Relaxed surfaces of Ti7C8V2Sn2 (P3m1)

Miller indices refer to the conventional cell with roughly a = 3.1 Å, c = 27.1 Å. A slab's termination, or an adsorbate's site, needn't be the most stable one. Unless it was free, the lattice is the bulk crystal's, which may come from another functional.

A (0001) slab (8 C, 2 Sn, 7 Ti and 2 V atoms), relaxed in r2SCAN with the first 13 atoms held:
19
Lattice="3.0649 0 0 -1.5324 2.6543 0 0 0 38.77" pbc="T T F"
V 0 0 12.001
C 0 1.77 13.15
Ti 1.532 0.885 14.4
C 0 0 15.649
Ti 0 1.77 16.902
C 1.532 0.885 18.147
Ti 0 0 19.405
C 0 1.77 20.645
Ti 1.532 0.885 21.903
C 0 0 23.144
Ti 0 1.77 24.39
C 1.532 0.885 25.649
Ti 0 0 26.855
Sn 0 0 7.195
Ti 0 1.77 9.718
C 1.532 0.885 10.787
C 0 1.77 28.218
V 1.532 0.885 29.194
Sn 0 0 31.603

A (01-13) slab (32 C, 8 Sn, 28 Ti and 8 V atoms, net moment 2.6 μB), relaxed in r2SCAN with the first 38 atoms held:
76
Lattice="3.0649 0 0 -1.5324 28.2447 0 0 0 28.3383" pbc="T T F"
C 0 3.591 11.848
V 0 9.891 11.841
C 1.532 18.982 11.936
Ti 1.532 25.347 11.91
Sn 1.532 12.279 12.062
Ti 1.532 5.036 12.346
V 0 20.396 12.443
C 0 26.792 12.408
C 0 6.493 12.84
Ti 0 0.003 12.902
C 1.532 21.748 12.968
Ti 1.532 7.9 13.349
C 1.532 1.443 13.402
Ti 0 23.197 13.464
C 0 9.433 13.82
Sn 0 15.933 13.754
Ti 0 2.899 13.896
Ti 1.532 18.445 13.939
C 1.532 24.644 13.961
C 1.532 4.339 14.395
V 1.532 10.64 14.388
C 0 19.731 14.483
Ti 0 26.096 14.457
Sn 0 13.027 14.608
Ti 0 5.784 14.892
V 1.532 21.144 14.99
C 1.532 27.54 14.955
Ti 1.532 0.751 15.449
C 1.532 7.241 15.386
C 0 22.496 15.515
C 0 2.191 15.948
Ti 0 8.648 15.895
Ti 1.532 23.945 16.011
Sn 1.532 16.682 16.301
Ti 1.532 3.647 16.442
C 1.532 10.181 16.367
Ti 0 19.193 16.485
C 0 25.392 16.508
Sn 0 16.739 6.25
V 0 19.151 7.694
C 1.532 20.356 7.881
Ti 0 21.833 8.538
Ti 1.532 16.989 8.799
C 1.532 23.218 8.87
C 0 18.271 9.443
Ti 0 24.639 9.462
C 1.532 26.087 9.846
V 1.532 19.674 10.011
Ti 0 27.493 10.441
C 0 21.052 10.461
C 0 0.716 10.84
Sn 1.532 15.077 10.875
Ti 1.532 22.469 10.97
Ti 1.532 2.127 11.435
C 1.532 8.961 11.404
Ti 0 17.651 11.4
C 0 23.927 11.418
C 1.532 20.331 16.807
C 0 5.062 16.944
V 0 11.395 16.923
Ti 1.532 26.864 16.921
Ti 1.532 6.516 17.393
Sn 1.532 13.904 17.434
C 1.532 0.025 17.514
Ti 0 1.505 17.918
C 0 7.932 17.92
Ti 1.532 9.357 18.364
C 1.532 2.902 18.515
C 0 10.836 18.847
Ti 0 4.374 18.905
V 1.532 12.067 19.368
C 1.532 5.786 19.507
Ti 0 7.201 19.855
C 1.532 8.691 20.502
Ti 0 9.994 20.759
Sn 0 12.892 21.637

A (01-12) slab (32 C, 8 Sn, 28 Ti and 8 V atoms, net moment 0.5 μB), relaxed in r2SCAN with the first 46 atoms held:
76
Lattice="3.0649 0 0 0 27.614 0 0 0 30.0776" pbc="T T F"
C 1.532 1.391 11.766
C 1.532 18.991 11.924
C 0 23.931 11.858
Ti 0 2.795 12.392
Ti 1.532 25.331 12.486
V 0 20.351 12.56
C 0 9.308 12.92
C 1.532 4.183 13.022
C 0 26.723 13.114
C 1.532 21.649 13.207
Sn 0 15.787 13.454
V 1.532 10.457 13.596
Ti 1.532 0.513 13.741
Ti 0 5.576 13.651
Ti 0 23.046 13.835
Ti 1.532 18.271 13.869
Sn 0 12.815 14.036
C 1.532 6.981 14.277
C 0 1.901 14.371
C 0 19.501 14.529
C 1.532 24.442 14.463
Ti 0 8.335 14.913
Ti 1.532 3.305 14.997
Ti 0 25.841 15.09
V 1.532 20.861 15.164
C 1.532 9.819 15.524
C 0 4.693 15.627
C 1.532 27.233 15.719
C 0 22.159 15.812
Sn 1.532 16.297 16.058
V 0 10.968 16.201
Ti 0 1.024 16.346
Ti 1.532 6.086 16.255
Ti 1.532 23.556 16.439
Ti 0 18.781 16.473
Sn 1.532 13.325 16.641
C 0 7.492 16.882
C 1.532 2.411 16.975
C 1.532 20.011 17.134
C 0 24.952 17.068
Ti 1.532 8.845 17.518
Ti 0 3.815 17.602
Ti 1.532 26.352 17.695
C 0 10.329 18.129
C 1.532 5.204 18.232
C 0 0.13 18.324
Sn 0 15.179 7.394
V 0 19.583 7.678
C 1.532 20.754 7.992
Ti 1.532 17.369 8.63
Ti 0 22.153 8.8
C 1.532 23.498 9.255
C 0 18.569 9.351
Ti 0 24.844 9.985
V 1.532 19.881 10.059
Sn 1.532 15.134 10.43
C 1.532 26.249 10.504
C 0 21.193 10.642
Ti 0 17.752 11.237
Ti 0 27.589 11.225
Ti 1.532 22.544 11.287
Ti 0 6.593 18.813
V 1.532 11.467 18.795
Ti 1.532 1.562 18.871
C 1.532 7.95 19.471
Sn 0 13.969 19.505
C 0 2.894 19.592
Ti 0 9.321 20.045
Ti 1.532 4.327 20.12
C 1.532 10.75 20.655
C 0 5.668 20.853
Ti 1.532 7.049 21.333
V 0 11.916 21.288
C 0 8.47 22.115
Ti 1.532 9.753 22.483
Sn 1.532 12.63 23.578
